Relaxed point defects in Hf3N4 (R-3m)

Each is one defect in a periodic cell, named by the atoms that it adds and removes. Nearby atoms may have rearranged, and its site needn't be the most stable one. Unless it was free, the lattice is the bulk crystal's, which may come from another functional.

One N vacancy (Hf27N35), relaxed in r2SCAN:
62
Lattice="5.2165 9.0352 0 -15.6494 -9.0352 0 -3.4776 4.0156 9.0223" pbc="T T T"
Hf -13.901 -6.026 0.001
Hf -6.953 0.009 0.001
Hf -5.224 3.007 0.01
Hf -8.804 -2.949 0.084
Hf -1.739 2.885 0.084
Hf 0.113 6.089 0.081
N -12.173 -5.026 1.032
N -6.954 -2.063 0.984
N -10.429 -2.007 1.044
N -8.688 1.007 1.027
N -5.223 1.006 1.032
N -1.736 1.006 1.044
N -3.429 4.044 0.986
N -0.047 4.044 0.984
N 1.736 7.026 1.046
Hf -0.003 4.017 3.049
Hf -1.739 7.024 3.049
Hf -10.436 -2.009 3.106
Hf -8.691 1.006 3.07
Hf -5.218 1.003 3.085
Hf -6.957 4.014 3.085
Hf -3.473 4.018 3.055
Hf 1.742 7.029 3.114
Hf 3.475 10.037 3.106
N -12.17 -3.014 3.498
N -10.43 0.002 3.517
N -6.959 -0.008 3.475
N -8.703 3.013 3.475
N -5.209 3.016 3.472
N -1.738 3.012 3.463
N -3.477 6.024 3.463
N -0.002 6.022 3.467
N 1.738 9.038 3.498
N -15.653 -5.019 5.537
N -13.911 -2.008 5.539
N -10.431 -2.002 5.534
N -12.165 1.003 5.534
N -8.699 1.001 5.543
N -5.219 1.002 5.539
N -6.958 4.015 5.539
N -3.471 4.02 5.533
N -1.74 7.024 5.537
Hf -15.652 -3.013 5.942
Hf -10.431 0.001 5.854
Hf -5.213 3.014 5.94
Hf -17.385 -6.022 5.956
Hf -12.171 -3.011 5.957
Hf -13.909 0 5.957
Hf -6.958 -0.005 5.952
Hf -8.7 3.012 5.952
Hf -3.475 6.026 5.956
N -15.648 -3.011 7.995
N -13.933 0.013 8.007
N -12.194 3.023 8.003
N -8.671 3.026 8.004
N -5.215 3.013 7.997
N -6.955 5.998 8.007
N -3.479 5.998 8.003
N -1.715 9.048 8.004
Hf -6.972 4.024 8.994
Hf -3.467 4.022 8.982
Hf -0.001 10.02 8.994
